Relaxed crystal structures

BaAgBiSe3 (P21/m), relaxed in r2SCAN+rVV10:
{"group": "P2_1/m", "cell": {"a": 8.703, "b": 4.304, "c": 9.486, "beta": 105.05}, "sites": [["Ag", "2e", 0.0828, 0.25, 0.0867], ["Ba", "2e", 0.2004, 0.25, 0.7516], ["Bi", "2e", 0.6769, 0.25, 0.6541], ["Se", "2e", 0.1002, 0.25, 0.3778], ["Se", "2e", 0.5547, 0.25, 0.3395], ["Se", "2e", 0.7536, 0.25, 0.9782]]}

AgTaO3 (R-3c), relaxed in r2SCAN+rVV10:
{"group": "R-3c", "cell": {"a": 5.503, "c": 13.723}, "sites": [["Ag", "6a", 0, 0, 0.25], ["Ta", "6b", 0, 0, 0], ["O", "18e", 0.4391, 0, 0.25]]}

Ag2TaNbO6 (R3), relaxed in r2SCAN+rVV10:
{"group": "R3", "cell": {"a": 5.508, "c": 13.758}, "sites": [["Ag", "3a", 0, 0, 0.264], ["Ag", "3a", 0, 0, 0.7636], ["Ta", "3a", 0, 0, 0.0177], ["Nb", "3a", 0, 0, 0.518], ["O", "9b", 0.4384, 0.0021, 0.2584], ["O", "9b", 0.5642, 0.0016, 0.7582]]}

LiAgIn2S4 (I-4), relaxed in r2SCAN+rVV10:
{"group": "I-4", "cell": {"a": 5.771, "c": 11.214}, "sites": [["Ag", "2a", 0, 0, 0], ["Li", "2c", 0, 0.5, 0.25], ["In", "2b", 0, 0, 0.5], ["In", "2d", 0, 0.5, 0.75], ["S", "8g", 0.252, 0.2592, 0.1295]]}

AgCu2TaS4 (P-42m), relaxed in r2SCAN+rVV10:
{"group": "P-42m", "cell": {"a": 5.49, "c": 5.913}, "sites": [["Ta", "1a", 0, 0, 0], ["Ag", "1c", 0, 0, 0.5], ["Cu", "2e", 0.5, 0, 0], ["S", "4n", 0.2491, 0.2491, 0.2159]]}

AgCu2TaSe4 (P-42m), relaxed in r2SCAN+rVV10:
{"group": "P-42m", "cell": {"a": 5.651, "c": 6.056}, "sites": [["Ta", "1a", 0, 0, 0], ["Ag", "1c", 0, 0, 0.5], ["Cu", "2e", 0.5, 0, 0], ["Se", "4n", 0.2556, 0.2556, 0.2253]]}

Ag2CuTaSe4 (P-42m), relaxed in r2SCAN+rVV10:
{"group": "P-42m", "cell": {"a": 6.096, "c": 5.7}, "sites": [["Ta", "1a", 0, 0, 0], ["Cu", "1c", 0, 0, 0.5], ["Ag", "2e", 0.5, 0, 0], ["Se", "4n", 0.2287, 0.2287, 0.2598]]}

AgCu2TaTeSe3 (Cm), relaxed in r2SCAN:
{"group": "Cm", "cell": {"a": 8.103, "b": 8.241, "c": 6.193, "beta": 92.23}, "sites": [["Ta", "2a", 0, 0, 0], ["Ag", "2a", 1.0023, 0, 0.5001], ["Cu", "4b", 0.25, 0.251, 0.9991], ["Te", "2a", 0.277, 0, 0.2493], ["Se", "2a", 0.7515, 0, 0.2115], ["Se", "4b", -0.0051, 0.2467, 0.7799]]}

AgCu2TaSe4 (P-42m), relaxed in r2SCAN:
{"group": "P-42m", "cell": {"a": 5.706, "c": 6.133}, "sites": [["Ta", "1a", 0, 0, 0], ["Ag", "1c", 0, 0, 0.5], ["Cu", "2e", 0.5, 0, 0], ["Se", "4n", 0.2527, 0.2527, 0.222]]}

Ag2Cu4Ta2TeSe7 (Cm), relaxed in r2SCAN+rVV10:
{"group": "Cm", "cell": {"a": 8.012, "b": 8.071, "c": 12.171, "beta": 91.12}, "sites": [["Ta", "2a", 0, 0, 0], ["Ta", "2a", -0.0121, 0, 0.5026], ["Ag", "2a", -0.0057, 0, 0.2522], ["Ag", "2a", -0.0042, 0, 0.7506], ["Cu", "4b", 0.2499, 0.2506, -0.0011], ["Cu", "4b", 0.238, 0.2501, 0.503], ["Te", "2a", 0.2759, 0, 0.1278], ["Se", "2a", 0.7458, 0, 0.1085], ["Se", "4b", 0.9977, 0.2524, 0.8874], ["Se", "2a", 0.2468, 0, 0.6139], ["Se", "2a", 0.7358, 0, 0.614], ["Se", "4b", 0.9847, 0.253, 0.3909]]}

Ag2Cu4Ta2TeSe7 (Pm), relaxed in r2SCAN+rVV10:
{"group": "Pm", "cell": {"a": 8.384, "b": 8.211, "c": 5.686, "beta": 90.92}, "sites": [["Ta", "1a", 0, 0, 0], ["Ta", "1b", 0.529, 0.5, -0.0067], ["Ag", "2c", 0.2653, 0.2483, 0.9725], ["Cu", "2c", 0.7638, 0.2502, 0.0023], ["Cu", "1a", 0.9841, 0, 0.5003], ["Cu", "1b", 0.5443, 0.5, 0.493], ["Te", "1a", 0.2545, 0, 0.2928], ["Se", "1a", 0.7575, 0, 0.2361], ["Se", "2c", 0.99, 0.2413, 0.7453], ["Se", "1b", 0.301, 0.5, 0.2571], ["Se", "1b", 0.7724, 0.5, 0.2387], ["Se", "2c", 0.5349, 0.259, 0.7381]]}
